Relaxed crystal structures

ScSb3Te6 (P-3m1), relaxed in r2SCAN+rVV10:
{"group": "P-3m1", "cell": {"a": 4.228, "c": 20.217}, "sites": [["Sc", "1a", 0, 0, 0], ["Sb", "1b", 0, 0, 0.5], ["Sb", "2c", 0, 0, 0.2909], ["Te", "2d", "1/3", "2/3", 0.0806], ["Te", "2d", "1/3", "2/3", 0.408], ["Te", "2d", "1/3", "2/3", 0.7922]]}

ScSb3Te6 (C2/m), relaxed in r2SCAN+rVV10:
{"group": "C2/m", "cell": {"a": 7.348, "b": 12.725, "c": 14.097, "beta": 100.02}, "sites": [["Sc", "4g", 0, 0.3336, 0], ["Te", "4i", 0.6987, 0, 0.1186], ["Te", "8j", 0.7102, 0.3294, 0.1189], ["Sb", "4i", 0.4228, 0, 0.2661], ["Sb", "8j", 0.4212, 0.3325, 0.2658], ["Te", "4i", 0.1312, 0, 0.3914], ["Te", "8j", 0.1287, 0.3332, 0.3863]]}

ScSb3Te6 (C2/m), relaxed in r2SCAN+rVV10:
{"group": "C2/m", "cell": {"a": 14.709, "b": 8.534, "c": 10.64, "beta": 103.22}, "sites": [["Sc", "4i", 0.9463, 0, 0.1688], ["Sb", "4i", 0.4513, 0, 0.2044], ["Sb", "8j", 0.1991, 0.2472, 0.1928], ["Te", "4i", 0.2437, 0, -0.0042], ["Te", "4g", 0, 0.2379, 0], ["Te", "4i", 0.1335, 0, 0.3448], ["Te", "4i", 0.644, 0, 0.3586], ["Te", "8j", 0.3945, 0.2614, 0.3445]]}

ScSb3Te6 (P21/m), relaxed in r2SCAN+rVV10:
{"group": "P2_1/m", "cell": {"a": 14.838, "b": 4.227, "c": 10.654, "beta": 103.6}, "sites": [["Sc", "2e", 0.0656, 0.25, 0.1696], ["Sb", "2e", 0.3268, 0.75, 0.2004], ["Sb", "2e", 0.5685, 0.25, 0.1829], ["Sb", "2e", 0.8273, 0.75, 0.2087], ["Te", "2e", 0.8803, 0.25, -0.0045], ["Te", "2e", 0.3761, 0.25, 0.0016], ["Te", "2e", 0.2553, 0.25, 0.3439], ["Te", "2e", 0.5167, 0.75, 0.3559], ["Te", "2e", 0.7685, 0.25, 0.3618], ["Te", "2e", 0.0206, 0.75, 0.3357]]}

ScSb3Te6 (C2/c), relaxed in r2SCAN+rVV10:
{"group": "C2/c", "cell": {"a": 8.511, "b": 25.829, "c": 7.393, "beta": 124.93}, "sites": [["Sc", "4e", 0, 0.1211, 0.25], ["Sb", "4e", 0, 0.6322, 0.25], ["Sb", "4e", 0, 0.7985, 0.25], ["Sb", "4e", 0, 0.9586, 0.25], ["Te", "8f", 0.2408, 0.206, 0.2555], ["Te", "8f", 0.2473, 0.044, 0.2562], ["Te", "8f", 0.2499, 0.1252, 0.7415]]}

ScSb3Te6 (P21/m), relaxed in r2SCAN+rVV10:
{"group": "P2_1/m", "cell": {"a": 13.713, "b": 4.188, "c": 11.678, "beta": 90.84}, "sites": [["Sc", "2e", 0.5182, 0.25, 0.1511], ["Sb", "2e", 0.0325, 0.25, 0.3381], ["Sb", "2e", 0.6425, 0.75, 0.4247], ["Sb", "2e", 0.1389, 0.75, 0.0462], ["Te", "2e", 0.6232, 0.75, 0.0315], ["Te", "2e", 0.1328, 0.75, 0.4667], ["Te", "2e", 0.7082, 0.25, 0.2748], ["Te", "2e", 0.2108, 0.25, 0.205], ["Te", "2e", 0.4524, 0.75, 0.3237], ["Te", "2e", 0.9524, 0.75, 0.144]]}

ScSb3Te6 (P-1), relaxed in r2SCAN+rVV10:
{"group": "P-1", "cell": {"a": 8.504, "b": 7.383, "c": 10.64, "alpha": 96.61, "beta": 101.71, "gamma": 89.75}, "sites": [["Sc", "2i", 0.1668, 0.9468, 0.1704], ["Sb", "2i", 0.6692, 0.9512, 0.1912], ["Sb", "2i", 0.4242, 0.4554, 0.2007], ["Sb", "2i", 0.9262, 0.4411, 0.1974], ["Te", "2i", 0.1186, 0.2383, 0.0011], ["Te", "2i", 0.6312, 0.2422, -0.0058], ["Te", "2i", 0.9715, 0.1333, 0.3462], ["Te", "2i", 0.4513, 0.1325, 0.3444], ["Te", "2i", 0.2099, 0.6545, 0.3454], ["Te", "2i", 0.7149, 0.645, 0.3581]]}

ScSb3Te6 (C2/m), relaxed in r2SCAN+rVV10:
{"group": "C2/m", "cell": {"a": 20.906, "b": 4.229, "c": 14.77, "beta": 96.61}, "sites": [["Sc", "4i", 0.3366, 0, 0.7255], ["Sb", "4i", 0.3491, 0.5, 0.9706], ["Sb", "4i", 0.3493, 0.5, 0.4777], ["Sb", "4i", 0.3461, 0, 0.2234], ["Te", "4i", 0.252, 0, 0.8702], ["Te", "4i", 0.2543, 0.5, 0.6304], ["Te", "4i", 0.4185, 0.5, 0.8139], ["Te", "4i", 0.4231, 0, 0.5777], ["Te", "4i", 0.4282, 0.5, 0.3212], ["Te", "4i", 0.4284, 0, 0.0725]]}

ScSb3Te6 (P21/m), relaxed in r2SCAN+rVV10:
{"group": "P2_1/m", "cell": {"a": 7.422, "b": 4.223, "c": 21.326, "beta": 103.76}, "sites": [["Sc", "2e", 0.1313, 0.25, 0.0849], ["Sb", "2e", 0.6539, 0.75, 0.1018], ["Sb", "2e", 0.1459, 0.25, 0.5965], ["Sb", "2e", 0.6475, 0.75, 0.5958], ["Te", "2e", 0.763, 0.25, -0.0026], ["Te", "2e", 0.5163, 0.25, 0.1725], ["Te", "2e", 0.0387, 0.75, 0.1677], ["Te", "2e", 0.7503, 0.25, 0.5003], ["Te", "2e", 0.5358, 0.25, 0.6786], ["Te", "2e", 0.0341, 0.75, 0.6783]]}

ScSb3Te6 (Pm), relaxed in r2SCAN+rVV10:
{"group": "Pm", "cell": {"a": 7.398, "b": 4.231, "c": 10.638, "beta": 103.53}, "sites": [["Sc", "1a", 0.135, 0, 0.174], ["Sb", "1b", 0.6557, 0.5, 0.201], ["Sb", "1b", 0.8609, 0.5, 0.8154], ["Sb", "1a", 0.3468, 0, 0.7955], ["Te", "1a", 0.76, 0, 0.0036], ["Te", "1b", 0.2424, 0.5, 0.0069], ["Te", "1a", 0.5152, 0, 0.3456], ["Te", "1b", 0.0406, 0.5, 0.338], ["Te", "1b", 0.4659, 0.5, 0.6406], ["Te", "1a", 0.963, 0, 0.6431]]}

ScSb3Te6 (P21/c), relaxed in r2SCAN+rVV10:
{"group": "P2_1/c", "cell": {"a": 10.675, "b": 17.026, "c": 7.336, "beta": 103.19}, "sites": [["Sc", "4e", 0.1757, 0.19, 0.1489], ["Sb", "4e", 0.195, 0.0677, 0.6492], ["Sb", "4e", 0.193, 0.5576, 0.6471], ["Sb", "4e", 0.1981, 0.6865, 0.1483], ["Te", "4e", 0.0064, 0.0676, 0.2462], ["Te", "4e", 0.0092, 0.1912, 0.7642], ["Te", "4e", 0.3394, 0.1916, 0.5292], ["Te", "4e", 0.3449, 0.068, 0.0424], ["Te", "4e", 0.3565, 0.6875, 0.5305], ["Te", "4e", 0.3559, 0.5616, 0.0351]]}
